Relaxed surfaces of Hf4NbScSi4 (Pm)

Miller indices refer to the conventional cell with roughly a = 6.9 Å, b = 3.7 Å, c = 6.9 Å, beta = 90.0°. A slab's termination, or an adsorbate's site, needn't be the most stable one. Unless it was free, the lattice is the bulk crystal's, which may come from another functional.

A (100) slab (16 Hf, 4 Nb, 4 Sc and 16 Si atoms), relaxed in r2SCAN with the first 18 atoms held:
40
Lattice="3.6989 0 0 0 13.8324 0 0 0 28.8739" pbc="T T F"
Si 0 0.867 11.821
Si 0 7.784 11.821
Hf 1.849 5.676 12.138
Hf 1.849 12.592 12.138
Sc 1.849 2.291 13.185
Sc 1.849 9.208 13.185
Si 0 4.326 13.567
Si 0 11.242 13.567
Hf 0 0 14.437
Hf 0 6.916 14.437
Si 0 2.622 15.305
Si 0 9.538 15.305
Hf 1.849 4.66 15.679
Hf 1.849 11.576 15.679
Hf 1.849 1.259 16.722
Hf 1.849 8.176 16.722
Si 0 6.076 17.047
Si 0 12.992 17.047
Hf 0 13.795 7.583
Si 0 2.562 8.332
Si 0 9.636 8.425
Hf 1.849 11.543 8.754
Hf 1.849 4.425 8.942
Hf 1.849 1.183 9.782
Hf 1.849 8.209 9.756
Si 0 6.042 10.069
Si 0 12.955 10.1
Nb 0 3.457 10.965
Nb 0 10.394 11.007
Nb 0 10.384 17.843
Nb 0 3.481 17.871
Si 0 0.897 18.771
Si 0 7.81 18.794
Hf 1.849 5.723 19.058
Hf 1.849 12.57 19.077
Sc 1.849 2.409 20.055
Sc 1.849 9.251 20.184
Si 0 11.18 20.423
Si 0 4.337 20.471
Hf 0 6.845 21.281

A (10-1) slab (24 Hf, 6 Nb, 6 Sc and 24 Si atoms), relaxed in r2SCAN with the first 24 atoms held:
60
Lattice="7.3977 0 0 0 9.7865 0 0 0 29.7072" pbc="T T F"
Sc 1.849 7.369 11.899
Sc 5.548 7.369 11.899
Si 0 2.423 12.402
Si 3.699 2.423 12.402
Hf 1.849 0.712 13.558
Hf 5.548 0.712 13.558
Si 0 6.1 13.628
Si 3.699 6.1 13.628
Si 0 8.533 13.61
Si 3.699 8.533 13.61
Hf 1.849 4.134 13.661
Hf 5.548 4.134 13.661
Si 0 2.423 14.83
Si 3.699 2.423 14.83
Hf 1.849 7.272 15.337
Hf 5.548 7.272 15.337
Nb 0 4.88 16.056
Nb 3.699 4.88 16.056
Hf 0 9.744 16.06
Hf 3.699 9.744 16.06
Sc 1.849 2.461 16.801
Sc 5.548 2.461 16.801
Si 0 7.301 17.305
Si 3.699 7.301 17.305
Si 0 7.364 7.621
Si 3.699 1.212 8.68
Si 0 3.642 8.73
Si 3.699 3.665 8.662
Hf 1.786 5.621 8.748
Hf 5.612 5.621 8.748
Si 0 1.242 8.751
Hf 1.795 9.093 8.842
Hf 5.602 9.093 8.842
Si 3.699 7.349 9.781
Si 0 7.347 9.99
Hf 1.868 2.414 10.367
Hf 5.529 2.414 10.367
Nb 0 0.004 11.206
Nb 3.699 0.009 11.182
Hf 0 4.868 11.196
Hf 3.699 4.866 11.158
Si 0 1.194 18.488
Si 3.699 1.193 18.528
Si 3.699 3.646 18.532
Si 0 3.657 18.517
Hf 1.849 5.61 18.509
Hf 5.549 5.61 18.509
Hf 1.835 9.008 18.553
Hf 5.562 9.008 18.553
Si 0 7.299 19.75
Si 3.699 7.323 19.77
Hf 1.825 2.359 20.2
Hf 5.573 2.359 20.2
Nb 0 9.772 20.797
Nb 3.699 0.049 20.908
Hf 0 4.83 20.989
Hf 3.699 4.81 21.021
Sc 1.822 7.494 21.658
Sc 5.576 7.494 21.658
Si 3.699 2.355 22.085

A (101) slab (24 Hf, 6 Nb, 6 Sc and 24 Si atoms), relaxed in r2SCAN with the first 24 atoms held:
60
Lattice="7.3977 0 0 0 9.8049 0 0 0 29.6796" pbc="T T F"
Hf 1.849 2.501 11.899
Hf 5.548 2.501 11.899
Si 0 7.354 12.393
Si 3.699 7.354 12.393
Si 0 1.247 13.615
Si 3.699 1.247 13.615
Si 0 3.674 13.606
Si 3.699 3.674 13.606
Sc 1.849 5.646 13.563
Sc 5.548 5.646 13.563
Hf 1.849 9.084 13.65
Hf 5.548 9.084 13.65
Si 0 7.379 14.827
Si 3.699 7.379 14.827
Hf 1.849 2.408 15.321
Hf 5.548 2.408 15.321
Nb 0 0.005 16.04
Nb 3.699 0.005 16.04
Hf 0 4.912 16.068
Hf 3.699 4.912 16.068
Hf 1.849 7.418 16.792
Hf 5.548 7.418 16.792
Si 0 2.466 17.286
Si 3.699 2.466 17.286
Si 0 2.587 7.598
Sc 1.806 0.748 8.598
Sc 5.591 0.748 8.598
Si 3.699 6.134 8.697
Si 0 6.172 8.75
Si 3.699 8.559 8.725
Si 0 8.554 8.782
Hf 1.796 4.24 8.858
Hf 5.601 4.24 8.858
Si 3.699 2.488 9.821
Si 0 2.468 9.959
Hf 1.863 7.311 10.389
Hf 5.534 7.311 10.389
Hf 0 0.005 11.19
Hf 3.699 0.005 11.159
Nb 0 4.899 11.205
Nb 3.699 4.909 11.186
Sc 1.854 0.759 18.493
Sc 5.543 0.759 18.493
Hf 1.84 4.196 18.522
Hf 5.558 4.196 18.522
Si 0 6.158 18.498
Si 3.699 6.154 18.528
Si 0 8.615 18.529
Si 3.699 8.604 18.543
Si 0 2.459 19.683
Si 3.699 2.495 19.741
Hf 1.824 7.316 20.192
Hf 5.574 7.316 20.192
Nb 0 4.873 20.834
Nb 3.699 4.945 20.928
Hf 0 0.056 21.022
Hf 3.699 9.8 21.054
Hf 1.791 2.687 21.543
Hf 5.606 2.687 21.543
Si 3.699 7.303 22.075

A (30-1) slab (20 Hf, 5 Nb, 5 Sc and 20 Si atoms), relaxed in r2SCAN with the first 16 atoms held:
50
Lattice="3.6989 0 0 0 21.8652 0 0 0 24.8639" pbc="T T F"
Hf 1.849 9.203 10.605
Hf 1.849 12.758 10.696
Si 0 19.671 10.781
Si 0 17.504 11.888
Sc 1.849 2.556 11.968
Hf 1.849 6.098 12.048
Si 0 8.197 12.417
Nb 0 10.943 12.411
Si 0 13.667 12.442
Hf 0 21.851 12.428
Hf 1.849 15.762 12.8
Hf 1.849 19.317 12.89
Si 0 4.364 12.975
Si 0 2.197 14.083
Sc 1.849 9.115 14.162
Hf 1.849 12.657 14.242
Si 0 4.493 7.583
Sc 1.849 11.224 7.65
Hf 1.849 15.002 7.87
Si 0 16.971 7.936
Si 0 0.537 8.011
Hf 0 8.66 8.008
Nb 0 19.771 8.207
Hf 1.849 2.682 8.382
Hf 1.849 6.144 8.55
Si 0 13.129 8.576
Si 0 10.911 9.653
Sc 1.849 17.858 9.759
Hf 1.849 21.396 9.829
Si 0 1.65 10.183
Si 0 7.124 10.239
Hf 0 15.31 10.226
Nb 0 4.387 10.275
Hf 0 6.553 14.64
Si 0 14.738 14.641
Nb 0 17.501 14.564
Si 0 20.23 14.661
Hf 1.849 0.462 14.998
Hf 1.849 4.013 15.131
Si 0 10.942 15.141
Si 0 8.751 16.326
Sc 1.849 15.739 16.377
Hf 1.849 19.227 16.459
Nb 0 2.145 16.626
Si 0 21.355 16.84
Si 0 4.89 16.922
Hf 0 13.058 16.852
Hf 1.849 6.852 16.999
Hf 1.849 10.662 17.084
Si 0 17.441 17.267

A (102) slab (16 Hf, 4 Nb, 4 Sc and 16 Si atoms), relaxed in r2SCAN with the first 16 atoms held:
40
Lattice="3.6989 0 0 0 15.5138 0 0 0 26.9552" pbc="T T F"
Sc 1.849 6.115 11.18
Si 0 4.258 11.843
Si 0 8.158 11.832
Nb 0 10.848 12.217
Si 0 1.957 12.616
Si 0 13.576 12.624
Hf 1.849 0.101 13.27
Hf 1.849 8.815 13.685
Hf 0 6.208 13.789
Hf 1.849 3.597 13.87
Sc 1.849 12.324 14.272
Si 0 10.467 14.935
Si 0 14.367 14.925
Nb 0 1.543 15.309
Si 0 4.272 15.716
Si 0 8.166 15.709
Hf 0 9.224 7.57
Hf 1.849 11.705 7.658
Hf 1.849 6.624 7.866
Sc 1.849 0.026 8.18
Si 0 1.992 8.695
Si 0 13.524 8.691
Nb 0 4.661 9.146
Si 0 7.357 9.547
Si 0 11.183 9.526
Hf 1.849 9.365 10.151
Hf 1.849 2.6 10.589
Hf 0 15.506 10.649
Hf 1.849 12.865 10.747
Hf 1.849 6.339 16.355
Hf 0 12.391 16.838
Hf 1.849 15 16.826
Hf 1.849 9.804 17.01
Sc 1.849 3.058 17.517
Si 0 1.117 17.976
Si 0 5.147 18.031
Nb 0 7.774 18.217
Si 0 14.351 18.824
Si 0 10.487 18.907
Hf 1.849 12.446 19.236

A (20-1) slab (16 Hf, 4 Nb, 4 Sc and 16 Si atoms), relaxed in r2SCAN with the first 16 atoms held:
40
Lattice="3.6989 0 0 0 15.4628 0 0 0 27.0056" pbc="T T F"
Hf 1.849 12.271 11.185
Si 0 14.297 11.848
Si 0 10.423 11.857
Nb 0 1.552 12.232
Si 0 4.245 12.649
Si 0 8.121 12.645
Hf 1.849 6.268 13.3
Sc 1.849 14.958 13.706
Hf 0 12.348 13.796
Hf 1.849 9.774 13.894
Hf 1.849 2.989 14.287
Si 0 1.142 14.96
Si 0 5.015 14.95
Nb 0 7.734 15.334
Si 0 14.303 15.748
Si 0 10.426 15.752
Sc 1.849 2.442 7.548
Hf 0 15.3 7.566
Hf 1.849 12.793 7.876
Hf 1.849 6.195 8.315
Si 0 8.129 8.644
Si 0 4.229 8.725
Nb 0 10.905 9.147
Si 0 1.881 9.483
Si 0 13.529 9.574
Hf 1.849 0.067 10.175
Sc 1.849 8.784 10.558
Hf 0 6.161 10.687
Hf 1.849 3.545 10.766
Hf 1.849 12.46 16.409
Hf 0 3.061 16.871
Sc 1.849 5.674 16.876
Hf 1.849 0.49 17.047
Hf 1.849 9.189 17.416
Si 0 7.318 18.057
Si 0 11.241 18.08
Nb 0 13.899 18.258
Si 0 1.132 18.946
Si 0 4.995 18.892
Hf 1.849 3.087 19.302
